Relaxed structures: amorphous Sn57In22Zn11Ga10 oxide

A learned potential made each cell by melting and quenching, and DFT then relaxed it at 0 K.

A cell of the glass, with its volume free (Ga4In8O64Sn21Zn4), relaxed in r2SCAN+rVV10:
101
Lattice="10.787 0 0 0 10.787 0 0 0 10.787" pbc="T T T"
O 3.101 5.55 0.074
O 2.669 8.07 0.056
O 0.183 3.949 0.226
O 8.501 4.833 0.238
O 8.344 7.677 0.377
Ga 1.095 2.293 0.464
O 6.878 10.054 0.595
O 10.277 10.128 0.64
Zn 2.766 9.862 0.708
O 2.834 2.837 0.858
In 6.93 6.236 1.061
Sn 1.727 6.577 1.235
O 5.549 4.63 1.265
O 4.406 10.735 1.444
O 1.756 0.534 1.508
Sn 9.584 8.539 1.613
O 10.519 2.085 1.747
O 7.85 2.578 1.691
Zn 7.675 0.624 1.843
Sn 9.599 3.939 1.834
O 0.667 8.099 2.163
Zn 5.479 9.335 2.246
O 0.281 5.438 2.252
In 3.344 1.577 2.469
O 6.064 7.467 2.63
O 7.953 5.119 2.707
In 0.197 0.349 2.835
O 9.035 10.248 2.792
Sn 6.402 3.729 2.907
O 2.795 5.889 2.871
O 5.156 2.247 3.14
O 3.702 8.662 3.192
O 9.02 7.84 3.51
O 6.577 10.601 3.476
Sn 4.389 6.788 3.671
O 2.321 3.087 3.84
O 9.979 3.777 3.805
Sn 1.072 4.682 3.962
O 5.663 5.274 4.121
Zn 0.242 7.875 4.131
O 3.508 0.643 4.312
In 7.559 6.406 4.332
O 1.122 9.68 4.348
O 7.25 2.649 4.455
Sn 8.093 9.67 4.545
O 10.139 0.988 4.69
Ga 9.063 2.478 4.731
Sn 5.596 1.081 4.823
Sn 3.164 9.568 4.938
O 1.098 6.424 4.968
O 6.873 8.2 5.214
O 4.018 7.572 5.57
Ga 2.729 2.918 5.667
O 7.434 0.425 5.907
O 0.925 3.919 5.892
O 9.508 9.139 5.91
O 4.96 10.128 5.883
O 8.782 6.082 6.009
O 4.565 2.272 6.103
In 0.324 10.545 6.15
O 9.125 3.099 6.45
O 3.36 4.527 6.488
O 6.278 5.041 6.745
Sn 5.513 8.411 6.735
O 2.308 10.06 6.747
O 1.637 1.756 6.868
In 1.675 5.814 6.89
Sn 8.078 4.611 7.316
Sn 9.098 7.696 7.327
Sn 4.93 3.746 7.499
O 9.908 0.852 7.607
Sn 0.058 2.894 7.583
O 0.244 7.438 7.589
Sn 7.774 0.963 7.812
O 7.145 7.942 7.838
O 6.83 2.765 8.085
Sn 2.531 0.686 8.348
O 0.782 4.584 8.398
O 2.561 6.898 8.391
O 4.668 8.458 8.481
O 8.745 6.102 8.617
O 6.428 10.505 8.663
O 3.71 2.594 8.786
O 9.222 3.581 8.826
O 9.024 9.247 8.883
O 1.057 9.846 8.96
Ga 1.252 7.999 9.107
O 5.001 5.013 9.169
O 0.845 1.616 9.482
Sn 10.193 0.002 9.588
Sn 4.105 6.923 9.633
Sn 10.18 5.24 9.73
Sn 7.176 8.804 9.737
O 8.488 1.119 9.779
O 3.497 10.655 9.768
In 7.655 2.994 10.29
In 5.339 0.448 10.391
O 0.338 6.885 10.442
Sn 4.204 3.814 10.615
O 5.826 7.457 10.558
O 5.71 2.425 10.687

A cell of the glass, with its volume free (Ga4In8O64Sn21Zn4), relaxed in r2SCAN+rVV10:
101
Lattice="10.8566 0 0 0 10.8566 0 0 0 10.8566" pbc="T T T"
O 5.009 2.352 0.158
Sn 7.057 3.146 0.27
Ga 9.343 5.774 0.511
Sn 1.39 7.073 0.558
O 3.199 8.45 0.55
Sn 0.122 3.343 0.706
O 5.717 9.951 0.723
Ga 2.093 9.998 0.815
O 2.203 3.561 0.873
O 3.02 0.716 1.033
Sn 8.728 0.093 1.093
O 9 3.961 1.127
O 8.25 8.925 1.065
O 0.32 5.459 1.195
O 10.309 1.405 1.345
O 5.645 7.333 1.299
Sn 5.087 0.765 1.389
O 7.19 1.334 1.419
O 6.484 4.319 1.72
O 2.824 6.198 1.72
O 1.04 8.661 1.832
O 8.674 6.436 2.17
Sn 4.003 7.622 2.372
Sn 7.218 7.799 2.421
O 0.485 3.255 2.839
In 2.301 4.479 2.767
O 9.566 10.443 2.937
Sn 7.794 4.819 3.128
O 4.916 1.092 3.319
Sn 10.734 1.306 3.374
O 4.322 9.253 3.4
Zn 0.115 8.496 3.468
O 1.672 0.521 3.829
O 3.942 3.802 3.779
O 6.563 6.332 3.79
O 7.14 9.149 3.848
O 1.046 5.616 4.14
Zn 5.821 10.545 4.233
In 3.365 1.835 4.415
O 9.46 2.635 4.391
O 3.765 6.731 4.355
O 6.81 3.713 4.502
O 7.411 0.744 4.689
O 9.156 5.273 4.764
O 9.539 8.203 4.794
Sn 10.816 4.066 4.922
In 5.156 5.076 4.895
O 1.552 8.574 4.858
Sn 8.671 10.062 4.869
O 1.688 2.982 5.064
O 10.33 0.276 5.229
Ga 7.808 2.397 5.273
In 3.97 8.678 5.382
Sn 1.932 6.628 5.608
Sn 1.262 10.492 5.774
O 3.266 10.638 5.84
Sn 9.055 6.788 6.175
O 5.527 9.79 6.255
O 4.118 2.169 6.507
O 2.813 5.036 6.543
O 0.203 6.499 6.668
O 7.12 7.185 6.736
O 3.096 7.578 6.938
O 8.249 9.985 6.852
O 0.19 3.877 6.988
O 5.574 4.971 6.986
O 1.495 1.299 7.072
O 7.706 2.565 7.094
Sn 2.203 3.17 7.057
Ga 6.805 8.926 7.237
Sn 4.219 0.215 7.618
O 0.93 9.682 7.57
O 8.726 5.318 7.669
In 5.643 3.024 7.813
O 9.936 1.245 8.04
Zn 3.811 5.836 8.04
O 9.474 7.813 8.134
In 9.424 3.278 8.277
In 7.99 0.627 8.427
O 5.884 0.996 8.397
Sn 6.868 5.877 8.481
Zn 2.247 8.61 8.531
O 4.037 9.361 8.637
O 3.346 3.636 8.746
Sn 10.716 6.297 8.67
Sn 0.75 0.495 8.828
O 2.971 0.872 9.074
O 5.148 6.722 9.096
O 6.909 9.016 9.077
O 6.487 4.13 9.407
O 1.74 6.798 9.373
O 10.293 4.637 9.743
O 8.314 2.224 9.888
Sn 8.68 8.445 9.929
O 0.918 2.237 9.971
O 9.116 10.424 10.028
O 7.917 6.522 10.185
In 5.116 8.513 10.228
O 1.093 9.885 10.162
Sn 3.031 2.388 10.37
O 10.317 7.338 10.576

A cell of the glass, with its volume free (Ga3In9O64Sn21Zn4), relaxed in r2SCAN+rVV10:
101
Lattice="10.9214 0 0 0 10.9214 0 0 0 10.9214" pbc="T T T"
In 9.475 4.731 0.144
Zn 10.165 7.944 0.101
O 5.996 0.763 0.436
Ga 10.128 1.305 0.395
O 10.683 3.037 0.388
Sn 2.798 7.36 0.383
In 7.459 10.304 0.521
O 7.565 5.999 0.718
O 4.493 6.23 0.725
Sn 1.917 10.327 0.789
O 10.427 6.316 1.076
O 3.115 3.91 1.218
O 8.968 9.033 1.212
In 6.062 2.586 1.27
Zn 1.463 2.952 1.392
O 3.311 8.986 1.526
O 7.968 3.53 1.638
O 1.821 1.067 2.035
O 2.184 6.448 2.064
O 9.821 1.015 2.191
O 0.721 9.538 2.198
O 5.573 4.301 2.482
Sn 3.769 5.237 2.563
Sn 7.296 5.373 2.634
O 7.171 10.264 2.678
O 0.522 3.744 2.986
In 0.315 6.126 3.044
O 5.076 1.62 3.085
In 9.417 2.933 3.072
O 7.104 7.427 3.159
Sn 8.598 8.897 3.156
Sn 0.447 0.23 3.397
O 9.128 5.095 3.429
In 2.972 8.431 3.543
O 4.402 6.754 3.625
O 9.807 7.542 3.994
Sn 5.794 10.852 3.994
O 2.996 4.183 4.136
O 1.487 7.435 4.423
O 4.824 9.149 4.386
O 9.839 10.103 4.382
O 7.887 2.39 4.455
Sn 4.088 2.538 4.594
O 10.629 1.803 4.715
O 6.946 5.328 4.75
O 1.723 10.146 4.745
Sn 5.865 7.341 4.865
Sn 1.015 3.531 4.991
O 0.171 5.332 5.114
O 2.275 1.951 5.181
Sn 9.098 6.125 5.311
O 7.166 10.576 5.357
O 4.692 0.792 5.566
In 8.926 0.768 5.629
In 0.282 8.584 5.615
O 5.122 3.561 5.928
Sn 7.207 3.551 5.934
O 7.613 7.629 5.856
In 2.794 0.098 6.296
O 4.769 6.899 6.459
O 8.939 4.556 6.565
O 9.905 7.384 6.792
Zn 6.346 0.291 7.012
O 7.684 1.862 7.088
O 0.874 3.717 7.123
O 9.136 10.227 7.185
Sn 4.841 5.179 7.318
O 1.674 7.1 7.335
O 6.683 4.539 7.596
O 3.646 9.561 7.556
O 0.897 9.834 7.556
Sn 8.299 8.373 7.684
O 2.667 1.365 7.906
O 6.562 9.351 7.913
O 3.128 4.517 8.094
O 10.462 1.577 8.247
Sn 1.122 5.436 8.185
Ga 8.423 5.1 8.332
Ga 1.193 2.36 8.374
Sn 2.173 8.587 8.49
O 5.362 0.61 8.645
Zn 8.476 2.132 8.834
Sn 10.297 10.56 8.805
O 7.67 6.774 8.867
O 10.254 5.444 9.046
Sn 5.009 9.598 9.144
O 5.064 5.63 9.305
O 9.525 8.795 9.369
Sn 3.866 1.542 9.543
O 3.791 8.004 9.599
O 8.247 3.812 9.657
O 2.211 2.797 9.942
O 2.022 5.842 10.082
O 8.795 0.624 10.161
Sn 3.553 4.516 10.226
O 4.943 3.044 10.309
O 3.375 10.692 10.303
Sn 6.243 6.758 10.413
O 1.33 8.562 10.429
O 0.5 0.224 10.475
O 6.175 8.76 10.618

A cell of the glass, with its volume free (Ga4In8O64Sn21Zn4), relaxed in r2SCAN+rVV10:
101
Lattice="10.7802 0 0 0 10.7802 0 0 0 10.7802" pbc="T T T"
O 7.907 6.912 0.103
O 2.659 9.044 0.375
O 4.755 1.12 0.525
O 0.019 0.602 0.646
Sn 6.378 5.502 0.619
O 4.897 4.016 0.823
O 6.885 9.505 0.834
O 2.249 2.899 0.938
O 9.706 8.429 0.919
Sn 0.644 9.495 0.963
O 10.421 3.084 1.125
O 2.695 5.581 1.306
Sn 6.772 0.551 1.557
O 7.766 4.202 1.633
Ga 7.848 8.164 1.637
O 10.282 5.794 1.763
In 2.99 7.499 1.838
Sn 3.982 2.539 1.969
O 6.546 6.822 2.132
O 8.413 1.529 2.29
In 1.28 4.422 2.368
Sn 10.352 1.491 2.486
O 1.06 8.142 2.516
O 5.925 2.077 2.612
O 0.735 10.643 2.844
O 4.419 8.235 2.968
Ga 7.31 3.227 3.173
O 3.211 3.818 3.341
O 3.541 1.162 3.409
Sn 10.236 6.976 3.366
O 8.599 8.328 3.357
O 0.536 2.771 3.666
O 6.666 10.612 3.651
O 5.979 4.574 3.762
In 7.049 6.286 4.029
O 0.807 5.581 4.162
Ga 5.141 0.803 4.366
O 8.383 3.13 4.645
Sn 0.865 9.694 4.572
Zn 2.216 2.144 4.689
O 8.952 5.919 4.712
Sn 4.377 8.09 4.906
O 9.639 10.733 4.879
Zn 10.122 4.142 4.994
Sn 4.347 4.293 4.958
O 6.45 7.951 5.035
O 10.737 7.98 5.017
Sn 7.807 9.543 5.034
O 2.384 8.464 5.07
O 3.467 6.167 5.229
O 5.447 2.389 5.336
O 4.472 10.098 5.302
O 1.521 0.482 5.645
Sn 1.499 6.734 5.848
O 2.916 3.398 6.031
Ga 9.976 1.215 6.246
O 0.046 2.839 6.404
In 7.146 3.167 6.434
O 5.629 4.87 6.514
O 8.806 8.588 6.544
O 6.775 10.398 6.669
O 0.176 5.6 6.859
In 8.69 6.494 6.953
O 4.591 7.953 6.974
O 8.418 1.597 7.123
O 3.789 0.909 7.324
O 8.597 4.451 7.273
Sn 4.88 9.942 7.271
Zn 4.114 2.791 7.413
O 1.052 8.231 7.36
O 10.724 0.144 7.642
Sn 1.949 0.271 7.672
O 6.884 6.942 7.999
O 6.06 2.105 8.116
Sn 10.432 3.99 8.057
Sn 5.059 6.116 8.054
Sn 10.01 9.09 8.126
O 3.052 6.384 8.448
Sn 7.373 0.6 8.495
O 3.14 9.579 8.502
O 9.525 7.288 8.776
O 4.309 4.152 8.861
O 1.395 3.681 9.104
Sn 2.052 8.003 9.12
O 5.706 10.103 9.134
O 8.423 9.833 9.15
O 9.848 2.348 9.325
O 2.186 0.996 9.534
In 6.913 8.313 9.575
O 0.56 9.3 9.689
O 7.07 4.275 9.906
O 9.764 4.822 9.873
In 5.548 2.8 9.996
In 2.743 4.964 10.093
O 5.253 6.712 10.13
O 1.171 6.654 10.284
Zn 3.721 10.574 10.297
Sn 0.847 2.178 10.389
O 7.394 1.559 10.536
Sn 9.963 6.632 10.649
Sn 8.678 3.33 10.767

A cell of the glass, with its volume free (Ga4In8O64Sn21Zn4), relaxed in r2SCAN+rVV10:
101
Lattice="10.7829 0 0 0 10.7829 0 0 0 10.7829" pbc="T T T"
In 7.365 3.951 0.079
O 9.512 4.071 0.198
Sn 3.646 3.796 0.299
O 4.173 5.878 0.315
Sn 6.76 9.83 0.265
O 9.093 7.421 0.401
O 1.412 7.108 0.494
Sn 9.267 0.804 0.579
O 5.48 2.947 0.638
O 3.756 8.561 0.863
Zn 10.728 8.327 1.173
O 6.618 5.639 1.372
O 8.065 2.353 1.472
O 2.556 2.55 1.464
O 10.682 1.651 1.648
O 6.447 8.264 1.562
O 5.674 0.044 1.731
Sn 2.909 6.73 1.725
O 8.342 10.2 1.696
In 1.769 0.613 1.803
Sn 9.875 3.461 2.127
Sn 8.046 6.965 2.064
O 3.582 4.756 2.26
In 6.17 1.927 2.495
Sn 4.835 9.137 2.503
O 0.517 9.79 2.522
O 9.1 5.287 2.567
O 0.828 4.516 2.799
O 3.14 10.208 2.939
O 9.73 7.753 3.007
O 4.346 7.175 3.08
Sn 5.516 5.49 3.173
Sn 2.524 3.386 3.363
O 1.727 7.054 3.541
In 9.392 10.007 3.461
O 4.168 2.068 3.705
O 6.172 3.723 3.661
Sn 10.517 6.004 3.832
O 1.416 1.842 3.892
O 6.943 6.796 3.873
O 9.649 3.064 4.05
Zn 1.571 9.131 3.999
O 7.453 0.894 4.056
O 5.206 9.685 4.344
Ga 3.9 0.365 4.514
O 3.707 4.779 4.713
O 8.393 9.046 5.034
O 10.267 0.068 5.206
Sn 8.524 2.134 5.306
O 9.113 5.905 5.321
O 2.314 10.604 5.295
Sn 2.597 6.275 5.431
In 5.055 3.003 5.505
O 0.792 5.49 5.52
Sn 6.632 10.368 5.559
Ga 7.649 7.217 5.694
Sn 0.917 1.466 5.832
O 5.102 0.919 5.898
O 3.476 7.958 5.885
O 0.737 8.473 5.922
O 7.114 3.293 6.111
O 2.494 2.703 6.256
Ga 9.804 9.249 6.37
O 7.876 0.646 6.642
O 6.59 8.707 6.618
O 9.992 2.244 6.711
O 6.336 6.156 6.662
Sn 2.294 9.389 6.885
Sn 10.17 5.633 7.091
O 8.997 7.53 7.156
O 4.779 3.92 7.351
In 5.029 7.726 7.382
O 2.754 5.883 7.482
O 1.392 0.361 7.564
Sn 6.77 4.465 7.723
O 4.012 9.733 7.805
Sn 2.758 3.797 7.933
O 0.684 4.116 7.886
O 8.779 4.642 8.114
O 9.755 9.838 8.165
In 8.616 1.422 8.32
O 0.036 6.664 8.747
O 1.777 8.743 8.87
O 7.036 2.732 8.994
In 8.986 7.987 9.198
Sn 1.962 6.65 9.306
O 4.122 7.504 9.255
Sn 0.573 10.602 9.271
O 3.619 2.623 9.398
Zn 10.46 3.776 9.415
O 6.423 5.319 9.523
O 10.269 1.597 9.629
Zn 5.379 1.767 9.564
O 6.794 8.195 9.741
Sn 3.606 9.531 9.808
O 2.213 4.709 9.885
O 7.861 0.337 10.01
O 5.238 10.652 9.959
Ga 5.662 6.758 10.402
O 2.198 0.052 10.512
O 10.331 9.869 10.771

A cell of the glass, with its volume free (Ga4In8O64Sn21Zn4), relaxed in r2SCAN+rVV10:
101
Lattice="10.7451 0 0 0 10.7451 0 0 0 10.7451" pbc="T T T"
O 4.507 6.873 0.026
O 0.666 0.32 0.118
O 9.384 5.27 0.228
O 8.059 2.729 0.261
O 3.403 3.961 0.32
Ga 8.446 6.912 0.292
Zn 10.097 9.611 0.366
O 3.485 0.256 0.552
O 1.493 5.984 0.91
Sn 4.988 5.225 1.117
O 2.81 8.437 1.12
In 7.464 0.876 1.166
Sn 4.572 9.388 1.247
In 4.33 2.02 1.456
O 6.976 5.725 1.45
Sn 1.374 3.984 1.616
Sn 8.615 4.05 1.651
Sn 1.57 0.315 1.881
O 8.451 7.894 1.86
O 5.666 0.302 2.115
O 2.345 2.258 2.066
O 5.538 3.549 2.074
O 0.342 9.251 2.116
O 10.301 3.101 2.196
In 1.51 7.287 2.538
O 3.889 5.896 2.702
O 5.45 8.41 2.747
O 8.578 10.653 2.795
O 7.821 2.479 2.884
Ga 7.506 6.808 3.057
Ga 9.577 8.804 3.297
O 2.914 10.56 3.324
O 1.412 4.917 3.369
O 8.477 5.099 3.356
O 10.442 7.104 3.501
O 0.513 0.761 3.579
Sn 9.487 1.646 3.726
In 6.588 10.031 3.83
In 6.609 3.958 3.911
Sn 4.398 7.224 4.171
O 2.498 8.023 4.235
Zn 2.965 4.315 4.349
O 6.213 6.177 4.304
O 7.871 8.415 4.287
In 10.304 5.384 4.611
O 4.758 3.562 4.771
Sn 1.581 9.882 4.828
O 5.698 0.833 4.907
Zn 3.769 1.092 4.905
O 9.981 3.151 5.04
O 10.393 9.352 5.043
O 2.54 2.524 5.186
O 8.398 0.749 5.314
O 5.282 8.554 5.466
O 3.763 5.872 5.666
O 8.71 6.071 5.786
O 7.128 3.379 5.884
O 1.077 4.81 6.019
Sn 0.863 2.733 6.146
In 7.196 7.465 6.111
O 3.062 10.308 6.059
O 0.518 0.769 6.275
Sn 6.776 1.408 6.521
Sn 5.097 4.25 6.585
Sn 9.561 10.447 6.624
O 1.114 7.588 6.844
Zn 8.303 4.689 6.94
Ga 4.454 9.401 6.994
Sn 2.279 6.009 7.094
O 6.278 5.714 7.311
O 8.633 8.606 7.343
O 5.361 0.253 7.505
O 3.419 4.232 7.678
O 7.973 0.388 7.848
O 5.77 2.737 7.863
O 6.006 8.419 7.881
O 0.68 3.088 8.109
O 10.609 9.896 8.215
O 9.694 5.977 8.262
Sn 10.465 7.822 8.267
O 3.601 6.953 8.374
O 8.558 3.587 8.499
O 3.476 9.634 8.683
O 2.9 1.557 8.981
O 1.581 5.453 9.049
Sn 5.517 6.688 8.954
Sn 7.544 9.296 9.12
In 1.612 10.472 9.088
Sn 4.577 0.453 9.35
Sn 2.428 3.469 9.277
Sn 10.3 4.429 9.277
Sn 6.852 3.199 9.492
O 1.196 8.318 9.633
O 5.797 4.814 9.91
O 7.106 7.389 9.878
O 9.397 8.179 9.989
Sn 2.517 7.052 10.258
O 5.72 9.748 10.321
O 5.672 1.798 10.414
O 0.767 3.391 10.543
O 8.378 10.46 10.528
